Relaxed point defects in InTeI (P21/c)

Each is one defect in a periodic cell, named by the atoms that it adds and removes. Nearby atoms may have rearranged, and its site needn't be the most stable one. Unless it was free, the lattice is the bulk crystal's, which may come from another functional.

Zn in place of one In atom (I16In15Te16Zn, charge +1), loosely relaxed in r2SCAN+rVV10:
48
Lattice="-4.2359 7.7394 -7.5084 -4.2359 -7.7394 -7.5084 -11.8911 7.7394 7.4733" pbc="T T T"
Zn -8.61 1.473 -12.596
Te -8.505 -1.063 -11.83
I -8.439 2.771 -10.371
I -6.596 6.805 -8.372
I -6.605 -0.922 -8.26
In -11.518 2.474 -8.183
Te -10.469 5.063 -7.86
Te -6.001 2.753 -7.01
Te -14.127 2.93 -7.028
Te -5.948 -5.118 -6.871
In -4.996 -2.477 -6.677
I -9.959 0.811 -6.69
In -4.974 5.378 -6.69
In -13.051 5.522 -6.705
In -13.646 9.369 -4.675
In -5.402 1.422 -4.611
In -13.581 1.618 -4.623
I -16.638 4.764 -4.594
I -8.457 4.72 -4.45
Te -4.29 -1.18 -4.285
Te -12.436 -0.977 -4.301
Te -12.536 6.784 -4.275
I -8.353 -3.48 -4.234
Te -7.916 0.918 -3.294
Te -16.117 8.912 -3.309
I -11.877 3.029 -3.021
In -15.056 6.303 -2.986
In -6.679 6.258 -3.047
I -11.984 10.827 -3.04
In -6.725 -1.646 -2.917
I -3.796 2.859 -2.928
Te -8.407 8.613 -2.807
I -10.023 7.125 -1.093
In -15.536 2.415 -1.011
In -7.329 2.321 -0.923
In -15.392 10.105 -0.865
I -10.482 -0.707 -0.759
Te -6.101 4.898 -0.609
Te -14.393 4.966 -0.618
Te -14.344 12.729 -0.543
Te -9.85 2.952 0.357
I -13.688 8.57 0.645
I -5.751 0.924 0.845
In -8.465 5.379 0.82
I -13.877 1.064 0.85
I -12.338 4.79 2.818
Te -11.828 8.778 4.142
In -10.707 6.19 4.511

Zn in place of one In atom (I16In15Te16Zn, atomic moments summing to 0.6 μB), relaxed in r2SCAN+rVV10:
48
Lattice="-4.2359 7.7394 -7.5084 -4.2359 -7.7394 -7.5084 -11.8911 7.7394 7.4733" pbc="T T T"
Zn -8.613 1.438 -12.569
Te -8.53 -1.087 -11.805
I -8.284 2.791 -10.423
I -6.594 -0.933 -8.251
In -11.516 2.401 -8.342
I -6.591 6.821 -8.338
I -14.683 6.962 -8.27
Te -10.475 5 -7.938
Te -14.083 2.861 -7.052
Te -6.026 2.752 -6.995
Te -5.962 -5.132 -6.826
I -9.956 0.869 -6.686
In -13.018 5.448 -6.694
In -4.973 5.37 -6.668
In -5.007 -2.486 -6.639
In -13.571 9.313 -4.655
In -5.391 1.464 -4.579
In -13.512 1.559 -4.644
I -16.623 4.754 -4.588
I -8.446 4.733 -4.463
I -8.457 -3.133 -4.417
Te -4.307 -1.149 -4.267
Te -12.415 -1.039 -4.284
Te -12.483 6.724 -4.26
Te -7.909 1.017 -3.273
Te -16.074 8.885 -3.316
Te -8.209 8.727 -3.071
I -11.882 3.025 -3.007
In -15.016 6.277 -2.984
In -6.75 6.319 -2.989
I -11.916 10.772 -3.025
In -6.779 -1.566 -2.918
I -3.769 2.862 -2.875
In -15.564 2.42 -1
In -7.32 2.372 -0.886
I -10.269 6.97 -0.901
In -15.434 10.105 -0.871
Te -14.406 4.965 -0.593
Te -6.179 4.96 -0.563
Te -14.353 12.714 -0.551
Te -9.837 2.886 0.418
I -13.746 8.576 0.654
I -5.743 0.911 0.823
I -13.872 1.081 0.84
In -8.636 5.433 0.771
I -12.36 4.766 2.857
Te -11.795 8.788 4.134
In -10.697 6.19 4.503
